Relaxed surfaces of Ag7BaCl12 (Im-3)

Miller indices refer to the conventional cell with roughly a = 9.9 Å. A slab's termination, or an adsorbate's site, needn't be the most stable one. Unless it was free, the lattice is the bulk crystal's, which may come from another functional.

A (312) slab (28 Ag, 4 Ba and 48 Cl atoms, net moment 1.3 μB), relaxed in r2SCAN+rVV10 with the first 32 atoms held:
80
Lattice="8.4391 0 0 2.813 21.0507 0 0 0 27.72" pbc="T T F"
Cl 7.753 9.646 11.748
Cl 2.925 3.498 11.814
Cl 2.925 14.572 11.858
Cl 4.94 17.569 12.007
Ag 1.407 1.504 12.429
Ba 5.626 1.504 12.429
Ag 2.813 12.029 12.429
Ag 7.033 12.029 12.429
Cl 9.126 6.489 12.85
Cl 2.701 9.486 12.999
Cl 11.14 20.56 13.043
Cl 6.313 14.412 13.109
Cl 7.753 19.398 13.53
Cl 5.738 7.492 13.613
Ag 2.813 5.263 13.731
Ag 7.033 5.263 13.731
Ag 4.22 15.788 13.731
Ag 8.439 15.788 13.731
Cl 8.327 3.033 13.848
Cl 9.126 12.178 13.931
Cl 5.738 11.016 14.418
Cl 10.566 17.164 14.353
Cl 2.925 1.039 14.463
Cl 4.94 4.036 14.611
Ag 4.22 9.022 15.033
Ba 8.439 9.022 15.033
Ag 5.626 19.547 15.033
Ag 9.846 19.547 15.033
Cl 3.499 14.007 15.455
Cl 2.701 7.028 15.648
Cl 5.514 17.005 15.603
Cl 6.313 0.88 15.713
Cl 0.749 0.241 7.813
Cl 1.927 4.212 8.428
Ag 7.061 0.986 8.632
Ag 2.455 1.69 8.946
Cl 3.094 16.671 9.059
Cl 4.971 2.163 9.151
Cl 8.391 7.228 9.4
Ag 9.799 15.058 9.735
Ag 3.876 4.932 9.862
Ag 8.437 4.803 9.957
Cl 8.148 13.284 9.998
Cl 3.661 7.509 10.138
Ba 5.511 14.94 10.205
Cl 9.086 19.98 10.15
Cl 8.229 2.351 10.587
Ag 6.066 7.868 10.938
Cl 4.879 11.922 10.915
Cl 8.097 16.684 10.928
Cl 5.726 20.986 10.907
Cl 6.13 5.008 10.971
Ag 1.46 8.41 11.041
Ag 2.672 18.591 11.037
Ag 6.955 18.854 11.037
Ag 5.732 12.8 16.326
Cl 2.616 10.462 16.431
Cl 3.545 19.709 16.375
Ag 4.28 2.179 16.544
Ag 8.201 2.421 16.483
Ag 9.963 12.701 16.456
Cl 8.134 5.974 16.654
Cl 8.91 14.97 16.794
Cl 2.059 3.239 17.001
Cl 5.884 8.41 17.03
Cl 8.623 18.341 17.149
Cl 7.841 11.563 17.154
Ba 3.079 16.768 17.472
Ag 5.878 6.042 17.59
Ag 1.997 5.682 17.663
Ag 7.13 16.457 17.798
Cl 5.994 3.643 17.918
Cl 5.555 14.576 18.197
Cl 3.776 0.239 18.323
Ag 9.098 20.591 18.519
Cl 8.413 1.074 18.723
Cl 5.609 18.002 19.049
Ag 4.416 20.199 19.014
Cl 3.947 6.201 19.056
Cl 10.87 18.923 19.764

A (211) slab (21 Ag, 3 Ba and 36 Cl atoms, net moment 0.9 μB), relaxed in r2SCAN+rVV10 with the first 22 atoms held:
60
Lattice="8.4391 0 0 0 13.781 0 0 0 28.1201" pbc="T T F"
Cl 3.499 5.657 11.878
Cl 6.313 3.308 12.264
Cl 2.925 2.074 12.522
Ag 1.407 0 12.749
Ba 5.626 0 12.749
Ag 1.407 6.89 12.749
Ag 5.626 6.89 12.749
Cl 8.327 11.707 12.976
Cl 4.94 10.473 13.234
Cl 7.753 8.124 13.62
Cl 0.686 4.816 14.105
Cl 8.327 1.234 14.432
Ag 2.813 3.445 14.738
Ag 7.033 3.445 14.738
Ag 2.813 10.336 14.738
Ag 7.033 10.336 14.738
Cl 2.925 12.94 14.659
Cl 2.701 7.731 14.817
Cl 5.738 5.657 15.044
Cl 4.94 2.074 15.371
Cl 6.313 12.547 15.856
Cl 0.686 10.198 16.242
Cl 0.799 13.536 7.659
Cl 0.166 8.442 8.213
Cl 5.117 5.104 8.455
Ag 7.112 0.127 8.718
Ag 6.848 6.808 8.696
Ag 2.486 0.76 9.202
Cl 1.946 3.496 9.248
Ba 2.542 6.693 9.19
Cl 5.03 1.204 9.518
Cl 6.277 11.639 9.918
Cl 5.249 8.236 10.306
Ag 4.337 3.52 10.545
Ag 8.136 10.048 10.574
Ag 4.145 10.421 10.668
Cl 8.353 5.95 10.806
Cl 8.32 0.888 10.943
Ag 0.035 3.424 10.935
Cl 2.976 12.573 11.009
Cl 1.981 9.105 11.213
Cl 5.815 8.93 16.552
Ba 0.07 7.048 16.684
Cl 2.714 5.045 16.829
Ag 8.233 0.069 16.924
Ag 4.362 6.924 16.876
Ag 4.29 13.617 16.931
Cl 8.231 3.486 17.546
Cl 2.082 0.707 17.713
Ag 2.196 3.104 18.291
Cl 2.741 8.1 18.424
Cl 3.748 11.417 18.405
Cl 6.07 1.027 18.516
Ag 6.254 10.716 18.49
Ag 6.038 3.434 18.576
Cl 6.124 5.843 18.599
Ag 1.565 10.208 18.86
Cl 8.406 12.139 18.969
Cl 8.031 8.824 19.357
Cl 4.041 3.381 19.917

A (110) slab (14 Ag, 2 Ba and 24 Cl atoms, net moment 0.6 μB), relaxed in r2SCAN+rVV10 with the first 15 atoms held:
40
Lattice="8.4391 0 0 -2.813 7.9564 0 0 0 29.581" pbc="T T F"
Cl 2.127 4.464 13.282
Ag 1.407 1.989 13.42
Ag 5.626 1.989 13.42
Ag 0 5.967 13.42
Ag 4.22 5.967 13.42
Cl -2.127 7.471 13.557
Cl -0.686 2.622 14.79
Cl 2.925 7.73 14.79
Cl 2.701 1.683 15.631
Cl 4.94 4.849 15.631
Cl -0.112 6.047 16.024
Ba 0 0 16.865
Ag 4.22 0 16.865
Ag -1.407 3.978 16.865
Ag 2.813 3.978 16.865
Cl 0.467 3.888 8.195
Cl 2.198 0.758 8.836
Cl 5.528 5.498 8.83
Cl 5.372 1.968 9.091
Ag -1.317 3.901 9.898
Ag 1.429 7.933 9.904
Ag -2.657 7.764 10.03
Ba 2.898 3.771 10.087
Cl 0.231 6.032 10.892
Cl 3.482 7.095 11.038
Cl 0.04 2.208 11.183
Cl 5.668 4.21 12.038
Cl 3.526 1.401 12.199
Cl 5.806 1.85 17.613
Cl 0.728 3.167 18.065
Cl 2.916 6.305 18.228
Cl 2.716 0.187 18.903
Cl 6.016 5.179 19.019
Ag 0.046 5.66 19.504
Ag 3.705 4.64 19.936
Cl 8.188 0.53 20.234
Ag 6.082 1.681 20.25
Ag 1.814 2.126 20.368
Cl 1.469 4.583 21.225
Cl 4.202 2.641 21.39

A (312) slab (28 Ag, 4 Ba and 48 Cl atoms, net moment 3.4 μB), relaxed in r2SCAN+rVV10 with the first 30 atoms held:
80
Lattice="8.4391 0 0 2.813 21.0507 0 0 0 26.152" pbc="T T F"
Ag 1.407 8.27 11.126
Ag 5.626 8.27 11.126
Ag 2.813 18.795 11.126
Ag 7.033 18.795 11.126
Cl 8.327 16.566 11.244
Cl 6.313 4.66 11.327
Cl 7.753 9.646 11.748
Cl 2.925 3.498 11.814
Cl 2.925 14.572 11.858
Cl 4.94 17.569 12.007
Ag 1.407 1.504 12.429
Ba 5.626 1.504 12.429
Ag 2.813 12.029 12.429
Ag 7.033 12.029 12.429
Cl 9.126 6.489 12.85
Cl 2.701 9.486 12.999
Cl 11.14 20.56 13.043
Cl 6.313 14.412 13.109
Cl 7.753 19.398 13.53
Cl 5.738 7.492 13.613
Ag 2.813 5.263 13.731
Ag 7.033 5.263 13.731
Ag 4.22 15.788 13.731
Ag 8.439 15.788 13.731
Cl 8.327 3.033 13.848
Cl 9.126 12.178 13.931
Cl 5.738 11.016 14.418
Cl 10.566 17.164 14.353
Cl 2.925 1.039 14.463
Cl 4.94 4.036 14.611
Cl 0.762 0.187 7.627
Cl 3.163 13.671 8.34
Ag 7.071 0.903 8.484
Cl 1.965 4.139 8.467
Cl 5.681 9.513 8.711
Ag 3.972 11.344 8.726
Ag 2.482 1.532 8.837
Cl 6.356 18.016 8.887
Cl 5.024 2.214 9.006
Ag 7.751 10.837 9.162
Cl 2.819 17.087 9.267
Cl 1.773 10.186 9.387
Cl 8.336 6.952 9.483
Ag 4.194 4.59 9.746
Cl 7.98 13.366 9.733
Ag 9.811 15.091 9.659
Ag 8.491 4.594 10.016
Ba 5.409 15.259 9.986
Cl 9.233 20.073 10.266
Cl 8.316 2.153 10.466
Cl 3.597 6.926 10.538
Cl 3.007 0.006 10.977
Cl 4.969 11.997 11.048
Ba 8.339 9.147 15.028
Ag 4.203 9.061 15.107
Ag 9.643 19.455 15.283
Cl 5.688 17.138 15.447
Cl 6.286 0.874 15.592
Ag 0.457 1.019 15.554
Cl 3.579 13.822 15.599
Cl 2.703 7.016 15.789
Ag 6.217 19.626 15.901
Cl 7.989 5.903 16.232
Ag 4.179 2.259 16.406
Ag 5.911 12.99 16.362
Cl 8.858 14.862 16.375
Cl 2.522 10.422 16.502
Ag 9.928 12.641 16.477
Cl 3.464 19.652 16.603
Ag 1.77 4.93 16.739
Ag 5.468 6.092 16.833
Cl 5.875 8.543 17.002
Ba 3.075 16.599 17.181
Cl 0.949 2.756 17.349
Cl 7.82 11.584 17.266
Ag 7.137 16.479 17.64
Cl 8.843 18.197 17.61
Cl 3.69 0.254 17.741
Cl 3.955 4.387 17.864
Cl 5.428 14.887 18.358

A (111) slab (28 Ag, 4 Ba and 48 Cl atoms, net moment 1.8 μB), relaxed in r2SCAN+rVV10 with the first 30 atoms held:
80
Lattice="13.781 0 0 6.8905 11.9347 0 0 0 27.2764" pbc="T T F"
Cl 11.707 5.334 11.512
Cl 17.089 7.471 11.512
Cl 12.547 11.064 11.512
Ag 6.89 3.978 12.232
Ag 13.781 3.978 12.232
Ag 10.336 9.946 12.232
Ag 17.226 9.946 12.232
Cl 10.473 0.485 12.952
Cl 2.074 2.622 12.952
Cl 8.124 8.827 12.952
Cl 14.622 6.047 13.526
Cl 11.707 8.183 13.526
Cl 15.015 9.639 13.526
Ba 0 0 13.638
Ag 6.89 0 13.638
Ag 3.445 5.967 13.638
Ag 10.336 5.967 13.638
Cl 5.657 2.295 13.75
Cl 8.965 3.751 13.75
Cl 6.05 5.888 13.75
Cl 12.547 3.107 14.325
Cl 18.597 9.313 14.325
Cl 10.198 11.449 14.325
Ag 3.445 1.989 15.045
Ag 10.336 1.989 15.045
Ag 6.89 7.956 15.045
Ag 13.781 7.956 15.045
Cl 8.124 0.871 15.765
Cl 3.583 4.464 15.765
Cl 8.965 6.6 15.765
Cl 19.168 11.006 7.623
Cl 9.762 4.479 7.778
Cl 15.708 7.624 8.166
Ba 6.907 4.173 8.527
Cl 5.378 6.842 8.457
Ag 17.547 9.356 8.461
Cl 5.2 1.544 8.61
Ag 17.035 5.84 9.309
Ag 10.268 6.283 9.289
Ag 6.905 11.686 9.379
Ag 7.014 0.235 9.617
Cl 11.012 8.492 9.931
Cl 15.696 10.551 9.99
Cl 14.925 4.924 10.141
Cl 8.251 2.353 10.605
Cl 4.632 4.222 10.766
Cl 8.037 5.91 10.818
Cl 8.944 11.714 10.808
Ag 3.748 1.748 10.941
Cl 13.013 1.847 10.886
Ba 13.907 7.937 10.958
Cl 19.408 10.124 11.015
Ag 6.243 7.657 11.247
Ag 10.661 2.725 11.331
Cl 11.659 0.088 16.233
Ag 10.361 9.659 16.246
Cl 7.752 10.071 16.321
Cl 15.953 7.873 16.418
Ag 17.184 9.975 16.358
Cl 1.104 1.562 16.458
Ba 7.026 3.875 16.485
Ag 13.805 3.918 16.481
Cl 12.536 6.149 16.494
Cl 12.862 9.977 16.575
Cl 4.881 1.407 17.115
Cl 10.377 3.512 17.137
Cl 5.499 6.784 17.514
Ag 16.972 5.927 17.828
Ag 10.484 5.912 17.903
Ag 13.69 11.904 17.912
Ag 6.927 11.757 17.962
Cl 15.948 10.76 18.403
Cl 15.018 4.671 18.525
Cl 10.175 8.387 18.488
Ag 10.194 1.262 18.653
Ag 7.611 7.786 18.661
Cl 7.695 1.95 19.068
Cl 8.338 5.42 19.098
Cl 12.614 1.423 19.333
Cl 6.509 9.869 19.428

A (321) slab (28 Ag, 4 Ba and 48 Cl atoms, net moment 1.9 μB), relaxed in r2SCAN+rVV10 with the first 40 atoms held:
80
Lattice="8.4391 0 0 -2.813 21.0507 0 0 0 28.7563" pbc="T T F"
Cl 0.112 4.828 12.007
Cl 5.514 6.908 12.176
Cl 6.313 10.488 12.532
Cl 4.94 13.828 12.681
Cl 2.127 16.207 12.746
Cl 5.514 17.467 12.725
Ag 0 9.022 12.895
Ag 4.22 9.022 12.895
Ag -1.407 19.547 12.895
Ba 2.813 19.547 12.895
Cl 6.313 1.836 13.043
Cl 2.925 0.576 13.064
Cl 3.499 4.216 13.109
Cl 2.127 7.556 13.257
Cl 2.925 11.136 13.613
Cl -0.112 13.216 13.783
Ag 1.407 5.263 14.197
Ag 5.626 5.263 14.197
Ag 0 15.788 14.197
Ag 4.22 15.788 14.197
Cl 0.112 18.361 14.611
Cl 5.514 20.44 14.781
Cl 0.686 2.969 15.137
Cl -0.686 6.309 15.285
Cl -0.112 9.949 15.33
Cl 4.94 8.689 15.351
Ag 2.813 1.504 15.499
Ag 7.033 1.504 15.499
Ag 1.407 12.029 15.499
Ba 5.626 12.029 15.499
Cl 6.313 15.369 15.648
Cl 2.925 14.109 15.668
Cl 3.499 17.749 15.713
Cl 4.94 0.038 15.862
Cl 5.738 3.618 16.218
Cl 2.701 5.697 16.387
Ag 2.813 8.27 16.801
Ag 7.033 8.27 16.801
Ag 1.407 18.795 16.801
Ag 5.626 18.795 16.801
Cl -2.058 20.236 7.922
Ag 4.262 20.309 9.058
Ag -0.358 20.87 9.645
Cl 5.348 4.407 9.653
Cl 2.873 14.493 9.828
Cl 3.343 17.941 9.799
Cl 5.004 0.223 10.038
Cl 2.173 2.619 10.113
Cl 0.376 7.776 10.135
Ag 7.07 6.069 10.151
Ag 1.228 16.42 10.225
Cl -1.042 15.101 10.368
Ag 4.989 16.036 10.512
Ba 2.743 5.787 10.64
Cl 0.768 11.667 10.771
Cl 0.083 18.541 10.96
Cl 5.515 20.816 11.305
Ag 4.412 2.375 11.415
Ag -1.372 12.801 11.497
Ag 2.666 12.913 11.774
Ag 0.294 2.242 11.962
Cl 3.001 10.767 17.137
Cl -0.142 12.942 17.357
Cl -0.724 19.884 17.71
Ag 3.472 15.594 17.829
Ba -0.232 4.749 17.878
Cl 0.923 16.339 17.885
Cl 8.186 1.365 18.094
Ag 4.284 4.745 18.239
Cl 0.729 7.878 18.185
Ag -1.209 14.988 18.17
Cl 5.797 6.758 18.432
Cl 5.195 13.626 18.441
Ag 2.26 1.123 18.558
Cl 5.78 16.956 18.589
Cl 3.464 19.608 18.611
Ag 6.042 0.902 19.112
Cl 2.284 3.506 19.172
Cl 5.927 3.287 19.657
Cl 3.995 0.463 20.248

A (332) slab (35 Ag, 5 Ba and 60 Cl atoms, net moment 4.1 μB), relaxed in r2SCAN+rVV10 with the first 42 atoms held:
100
Lattice="13.781 0 0 0 16.1596 0 0 0 27.7227" pbc="T T F"
Cl 5.657 0.241 11.648
Cl 1.234 10.942 11.802
Cl 11.707 9.508 12.055
Cl 10.198 12.863 12.273
Cl 0.841 7.404 12.427
Cl 2.074 3.932 12.458
Ag 3.445 7.345 12.551
Ag 10.336 7.345 12.551
Cl 4.816 10.759 12.645
Ag 3.445 15.425 12.551
Ag 10.336 15.425 12.551
Cl 6.05 7.287 12.676
Cl 10.473 1.828 12.83
Cl 8.965 5.183 13.047
Cl 5.657 3.749 13.301
Cl 1.234 14.449 13.455
Ba 0 1.469 13.59
Ag 6.89 1.469 13.59
Ag 0 9.549 13.59
Ag 6.89 9.549 13.59
Cl 12.547 4.649 13.725
Cl 8.124 15.349 13.879
Cl 4.816 13.915 14.133
Cl 3.308 1.111 14.351
Cl 8.965 8.339 14.535
Cl 7.731 11.811 14.505
Ag 3.445 3.673 14.629
Ag 10.336 3.673 14.629
Ag 3.445 11.752 14.629
Ag 10.336 11.752 14.629
Cl 11.707 15.166 14.722
Cl 12.94 11.694 14.753
Cl 3.583 6.235 14.907
Cl 2.074 9.59 15.125
Cl 12.547 8.156 15.379
Cl 8.124 2.697 15.533
Ag 0 5.876 15.668
Ba 6.89 5.876 15.668
Ag 0 13.956 15.668
Ag 6.89 13.956 15.668
Cl 5.657 9.056 15.803
Cl 1.234 3.597 15.957
Cl 12.076 15.991 7.954
Cl 4.966 2.271 8.879
Cl 8.972 12.463 9.019
Ag 10.694 14.291 9.107
Cl 5.509 11.25 9.223
Ag 0.005 0.629 9.456
Cl 7.539 6.888 9.629
Cl 12.439 12.266 9.617
Ag 7.042 1.384 9.932
Cl 8.301 3.517 10.01
Ag 6.189 8.908 10.011
Cl 8.804 15.795 10.226
Cl 3.503 8.621 10.3
Cl 4.262 5.309 10.354
Ag 10.424 10.942 10.429
Ag 3.339 11.107 10.423
Cl 13.09 3.003 10.512
Ag 3.463 3.033 10.616
Cl 11.471 6.2 10.633
Cl 2.095 0.894 10.787
Cl 3.544 13.549 10.794
Ag 10.637 3.748 10.967
Ag 6.765 5.19 11.278
Cl 8.277 10 11.319
Ag 13.772 5.269 11.419
Cl 12.597 15.452 11.383
Ba 6.931 13.085 11.53
Ag 13.715 13.126 11.641
Ag 9.756 0.32 16.221
Cl 11.6 2.099 16.17
Cl 10.358 5.558 16.461
Cl 2.185 12.874 16.528
Ag 3.382 15.611 16.645
Cl 0.847 0.128 16.671
Cl 5.932 0.093 16.775
Cl 4.865 3.578 16.81
Ag 10.399 8.022 16.783
Ag 3.471 8.089 16.805
Cl 9.15 14.129 17.032
Ag 7.708 10.205 17.211
Cl 10.523 10.526 17.171
Ba 0.183 10.264 17.395
Cl 1.202 7.118 17.548
Cl 6.195 12.215 17.6
Ag 13.622 2.096 17.784
Ag 6.707 2.309 17.822
Cl 8.231 7.858 18.031
Cl 12.928 13.078 18.155
Ag 10.065 3.709 18.428
Cl 7.652 4.477 18.585
Ag 3.724 12.263 18.621
Cl 3.038 9.906 18.671
Cl 8.633 1.105 18.863
Ag 10.623 12.748 18.851
Cl 3.964 14.649 19.213
Cl 12.357 3.46 19.317
Ba 7.07 14.633 19.281
Cl 8.865 12.615 20.504

A (411) slab (35 Ag, 5 Ba and 60 Cl atoms, net moment 0.8 μB), relaxed in r2SCAN+rVV10 with the first 37 atoms held:
100
Lattice="13.781 0 0 -6.8905 14.6169 0 0 0 27.0616" pbc="T T F"
Ag 3.445 0 11.403
Ag 10.336 0 11.403
Cl 7.731 0.13 11.449
Ag 0 7.308 11.403
Ag 6.89 7.308 11.403
Cl 8.965 5.785 11.598
Cl 1.234 9.559 11.671
Cl 10.198 2.456 12.271
Cl -2.074 8.37 12.512
Cl -1.234 11.885 12.494
Ag 0 3.248 12.551
Ba 6.89 3.248 12.551
Cl 8.124 9.228 12.609
Ag -3.445 10.557 12.551
Ag 3.445 10.557 12.551
Cl -4.816 12.743 12.591
Cl 3.583 4.041 12.832
Cl 5.657 11.554 13.431
Cl 4.816 0.711 13.505
Cl 6.05 6.367 13.654
Ag 3.445 6.496 13.7
Ag 10.336 6.496 13.7
Cl 0.841 6.626 13.746
Ag 0 13.805 13.7
Ag 6.89 13.805 13.7
Cl 2.074 12.282 13.895
Cl 1.234 1.439 13.968
Cl 3.308 8.952 14.568
Cl 11.707 0.25 14.809
Ag 3.445 2.436 14.848
Ag 10.336 2.436 14.848
Cl -1.234 3.765 14.79
Ba 0 9.745 14.848
Ag 6.89 9.745 14.848
Cl 8.124 1.107 14.906
Cl 8.965 4.622 14.888
Cl -3.308 10.537 15.128
Cl 5.145 10.196 7.94
Ag 3.686 12.144 7.885
Cl 10.463 5.492 8.045
Cl 1.754 10.578 7.993
Cl 5.739 13.454 8.004
Cl 2.367 14.211 8.029
Cl 12.142 2.368 8.314
Ba -0.243 5.066 8.477
Cl -0.857 13.056 8.503
Ag 7.081 0.635 8.889
Cl 7.707 7.868 8.864
Ag 0.131 0.761 8.991
Ag 7.995 5.361 8.968
Cl 8.148 2.843 9.149
Cl -0.948 7.989 9.06
Ag -3.502 7.874 9.184
Cl -4.843 13.818 9.283
Ag 3.024 8.828 9.35
Cl 2.26 6.311 9.771
Cl -4.01 10.326 9.781
Cl 4.908 1.737 9.983
Ag 10.506 3.63 10.02
Cl 1.35 2.778 10.086
Cl 5.699 5.182 10.147
Ag -2.56 12.295 10.095
Ag 3.524 3.997 10.173
Ag 0.632 11.699 10.2
Ba 6.803 11.457 10.35
Cl 3.508 12.217 10.691
Cl 4.862 8.829 11.206
Cl -1.306 5.027 11.28
Cl 5.983 14.585 11.445
Cl -1.989 7.231 15.689
Cl 5.657 3.531 15.834
Cl -0.933 12.829 15.801
Cl -5.93 13.213 15.92
Cl 8.266 8.08 16.144
Ag 3.886 12.729 16.116
Ag 0.004 5.724 16.153
Ag 7.016 5.811 16.175
Cl 1.892 3.924 16.374
Ag -3.431 12.809 16.352
Ag 3.645 5.565 16.557
Ag 6.216 1.229 16.844
Cl 3.547 0.663 16.94
Ba -0.224 1.594 16.905
Cl 5.53 10.537 16.888
Cl 1.486 7.601 17.154
Ag -3.415 8.998 17.297
Ag 3.507 9.102 17.269
Cl 2.11 11.176 17.344
Cl 5.156 7.182 17.448
Cl 10.467 2.384 17.553
Cl -1.149 9.966 17.925
Ag 10.455 4.689 18.246
Ag -0.204 12.183 18.241
Cl 8.103 4.742 18.314
Ag 7.135 12.243 18.272
Cl 5.281 13.828 18.342
Cl -0.938 4.533 18.351
Cl -4.492 11.184 18.452
Cl 0.267 14.486 18.707
Cl 10.473 6.979 18.871
